Relaxed point defects in Ru2B3 (P63/mmc)

Each is one defect in a periodic cell, named by the atoms that it adds and removes. Nearby atoms may have rearranged, and its site needn't be the most stable one. Unless it was free, the lattice is the bulk crystal's, which may come from another functional.

Ga in place of one Ru atom (B54GaRu35), relaxed in r2SCAN:
90
Lattice="-8.7292 0 0 4.3646 -7.5597 0 0 0 12.758" pbc="T T T"
B -4.362 -5.878 0.356
B -1.452 -5.877 0.39
B 1.458 -5.877 0.391
B -5.818 -3.359 0.39
B -2.906 -3.359 0.39
B 0.003 -3.358 0.397
B -7.273 -0.839 0.39
B -4.362 -0.838 0.391
B -1.451 -0.839 0.391
Ru -2.913 -6.715 1.774
Ru 0.003 -6.718 1.787
Ru 2.918 -6.715 1.774
Ru -4.362 -4.205 1.774
Ru -1.454 -4.2 1.789
Ru 1.46 -4.2 1.79
Ru -5.817 -1.678 1.787
Ru -2.907 -1.679 1.787
Ru 0.003 -1.676 1.79
B -4.362 -5.878 3.207
B -1.456 -5.889 3.187
B 1.462 -5.888 3.187
B -5.806 -3.357 3.187
B -2.918 -3.357 3.187
B 0.003 -3.358 3.192
B -7.265 -0.83 3.187
B -4.362 -0.838 3.191
B -1.459 -0.83 3.187
Ru -2.902 -6.721 4.578
Ru 0.003 -6.717 4.592
Ru 2.908 -6.721 4.579
Ru -4.362 -4.193 4.578
Ru -1.459 -4.202 4.593
Ru 1.465 -4.202 4.593
Ru -5.817 -1.679 4.592
Ru -2.906 -1.679 4.592
Ru 0.003 -1.67 4.593
B -1.45 -5.879 5.99
B 1.456 -5.879 5.99
B -5.817 -3.356 5.99
B -2.907 -3.356 5.99
B 0.003 -3.358 5.982
B -7.27 -0.84 5.99
B -4.362 -0.838 5.982
B -1.454 -0.84 5.99
B -4.362 -5.878 6.076
B -2.894 -6.726 6.72
B 2.899 -6.726 6.72
B -4.362 -4.183 6.72
B 0.003 -6.721 6.774
B -1.456 -4.2 6.775
B 1.461 -4.2 6.775
B -5.814 -1.677 6.774
B -2.909 -1.677 6.774
B 0.003 -1.675 6.775
Ru -1.459 -5.877 8.165
Ru 1.464 -5.877 8.165
Ru -5.815 -3.365 8.165
Ru -2.909 -3.365 8.165
Ru 0.003 -3.358 8.16
Ru -7.276 -0.833 8.165
Ru -4.362 -0.838 8.157
Ru -1.447 -0.833 8.165
Ga -4.362 -5.878 8.259
B -2.831 -6.762 9.649
B 2.836 -6.762 9.649
B 0.003 -6.729 9.561
B -1.451 -4.198 9.565
B 1.456 -4.198 9.565
B -4.362 -4.111 9.649
B -5.807 -1.673 9.561
B -2.916 -1.673 9.561
B 0.003 -1.68 9.565
Ru -4.362 -5.878 10.916
Ru -1.44 -5.875 10.973
Ru 1.446 -5.875 10.974
Ru 0.003 -3.358 10.975
Ru -5.825 -3.35 10.974
Ru -2.898 -3.35 10.973
Ru -7.268 -0.85 10.974
Ru -1.455 -0.85 10.974
Ru -4.362 -0.838 10.969
B -2.904 -6.72 12.354
B 0.003 -6.718 12.368
B 2.909 -6.72 12.354
B -4.362 -4.195 12.354
B -1.45 -4.197 12.373
B 1.455 -4.197 12.373
B -5.816 -1.678 12.368
B -2.907 -1.678 12.368
B 0.003 -1.681 12.373

Ga in place of one B atom (B53GaRu36), relaxed in r2SCAN:
90
Lattice="-8.7292 0 0 4.3646 -7.5597 0 0 0 12.758" pbc="T T T"
B -4.362 -5.878 0.409
B -1.431 -5.872 0.364
B 1.436 -5.872 0.364
B 0.003 -3.358 0.393
B -5.832 -3.343 0.364
B -2.891 -3.343 0.364
B -7.266 -0.86 0.364
B -1.458 -0.86 0.364
B -4.362 -0.838 0.386
Ru -2.807 -6.776 1.716
Ru 2.811 -6.777 1.717
Ru -4.362 -4.082 1.716
Ru 0.002 -6.709 1.779
Ru -1.458 -4.202 1.781
Ru 1.464 -4.202 1.781
Ru -5.824 -1.683 1.779
Ru -2.899 -1.684 1.779
Ru 0.003 -1.671 1.781
Ga -4.362 -5.879 3.19
B -1.432 -5.888 3.19
B 1.437 -5.888 3.191
B 0.003 -3.358 3.191
B -5.818 -3.337 3.191
B -2.905 -3.337 3.19
B -7.253 -0.85 3.191
B -1.471 -0.852 3.191
B -4.361 -0.838 3.191
Ru 0.002 -6.709 4.602
Ru -1.458 -4.202 4.6
Ru 1.464 -4.202 4.601
Ru -5.824 -1.683 4.602
Ru -2.899 -1.684 4.602
Ru 0.003 -1.671 4.601
Ru -2.807 -6.776 4.664
Ru 2.811 -6.777 4.664
Ru -4.362 -4.083 4.664
B -4.362 -5.878 5.972
B -1.431 -5.872 6.017
B 1.436 -5.873 6.017
B 0.003 -3.358 5.988
B -5.832 -3.343 6.017
B -2.891 -3.343 6.017
B -7.266 -0.859 6.017
B -1.458 -0.86 6.017
B -4.362 -0.838 5.995
B -2.903 -6.721 6.8
B 0.003 -6.721 6.783
B 2.908 -6.721 6.801
B -4.362 -4.193 6.801
B -1.448 -4.196 6.782
B 1.454 -4.196 6.782
B -5.814 -1.677 6.782
B -2.91 -1.677 6.783
B 0.003 -1.683 6.782
Ru -4.362 -5.878 8.168
Ru -1.449 -5.878 8.177
Ru 1.455 -5.878 8.177
Ru -5.818 -3.356 8.177
Ru -2.905 -3.356 8.177
Ru 0.003 -3.358 8.171
Ru -7.27 -0.841 8.177
Ru -4.362 -0.838 8.173
Ru -1.453 -0.841 8.177
B -2.909 -6.717 9.569
B 0.003 -6.724 9.569
B 2.914 -6.717 9.569
B -4.362 -4.2 9.569
B -1.452 -4.198 9.57
B 1.457 -4.198 9.57
B -5.812 -1.675 9.569
B -2.912 -1.676 9.569
B 0.003 -1.679 9.57
Ru -4.362 -5.878 10.971
Ru -1.449 -5.878 10.962
Ru 1.455 -5.878 10.962
Ru -5.818 -3.356 10.962
Ru -2.905 -3.356 10.962
Ru 0.003 -3.358 10.968
Ru -7.27 -0.841 10.962
Ru -4.362 -0.838 10.967
Ru -1.453 -0.841 10.962
B -2.903 -6.721 12.338
B 2.908 -6.721 12.338
B -4.362 -4.193 12.338
B 0.003 -6.721 12.356
B -1.448 -4.196 12.357
B 1.454 -4.196 12.357
B -5.814 -1.677 12.357
B -2.91 -1.677 12.356
B 0.003 -1.683 12.357

One Ru vacancy (B54Ru35), relaxed in r2SCAN:
89
Lattice="-8.7292 0 0 4.3646 -7.5597 0 0 0 12.758" pbc="T T T"
B -4.361 -5.879 0.393
B -1.452 -5.881 0.385
B 1.458 -5.881 0.386
B -5.814 -3.358 0.386
B -2.909 -3.358 0.385
B 0.003 -3.358 0.39
B -7.269 -0.837 0.385
B -4.362 -0.839 0.381
B -1.454 -0.837 0.385
Ru -2.903 -6.72 1.793
Ru 0.003 -6.719 1.785
Ru 2.909 -6.72 1.792
Ru -4.362 -4.195 1.792
Ru -1.454 -4.199 1.788
Ru 1.46 -4.2 1.789
Ru -5.816 -1.678 1.785
Ru -2.908 -1.678 1.784
Ru 0.003 -1.675 1.788
B -4.362 -5.879 3.178
B -1.451 -5.883 3.199
B 1.457 -5.883 3.199
B -5.813 -3.355 3.199
B -2.911 -3.355 3.199
B 0.003 -3.358 3.195
B -7.266 -0.836 3.199
B -4.362 -0.838 3.196
B -1.457 -0.837 3.199
Ru -2.916 -6.713 4.604
Ru 0.003 -6.718 4.6
Ru 2.921 -6.713 4.603
Ru -4.362 -4.209 4.603
Ru -1.456 -4.2 4.601
Ru 1.461 -4.2 4.601
Ru -5.817 -1.678 4.6
Ru -2.907 -1.679 4.6
Ru 0.003 -1.673 4.6
B -4.362 -5.878 6.019
B -1.466 -5.883 6.005
B 1.472 -5.883 6.004
B -5.805 -3.368 6.004
B -2.919 -3.368 6.004
B 0.003 -3.358 5.994
B -7.274 -0.823 6.004
B -4.362 -0.839 5.996
B -1.45 -0.823 6.004
B -2.974 -6.679 6.803
B 0.003 -6.719 6.781
B 2.98 -6.678 6.803
B -4.362 -4.278 6.803
B -1.462 -4.204 6.784
B 1.467 -4.204 6.784
B -5.816 -1.678 6.781
B -2.907 -1.678 6.781
B 0.003 -1.666 6.784
Ru -1.477 -5.872 8.168
Ru 1.483 -5.872 8.168
Ru -5.809 -3.384 8.167
Ru -2.915 -3.384 8.167
Ru 0.003 -3.357 8.166
Ru -7.289 -0.819 8.167
Ru -4.362 -0.839 8.166
Ru -1.434 -0.819 8.167
B -3.012 -6.655 9.508
B 3.019 -6.655 9.507
B -4.362 -4.323 9.505
B 0.003 -6.717 9.567
B -1.464 -4.204 9.556
B 1.47 -4.205 9.557
B -5.818 -1.68 9.566
B -2.905 -1.68 9.566
B 0.003 -1.663 9.556
Ru -4.362 -5.878 10.952
Ru -1.464 -5.878 10.965
Ru 1.47 -5.878 10.966
Ru -5.81 -3.369 10.966
Ru -2.913 -3.369 10.965
Ru 0.003 -3.358 10.969
Ru -7.277 -0.828 10.965
Ru -4.362 -0.839 10.963
Ru -1.447 -0.828 10.965
B -2.905 -6.719 12.37
B 0.003 -6.714 12.352
B 2.911 -6.719 12.37
B -4.362 -4.196 12.37
B -1.455 -4.2 12.362
B 1.46 -4.2 12.362
B -5.821 -1.681 12.352
B -2.903 -1.681 12.352
B 0.003 -1.675 12.361
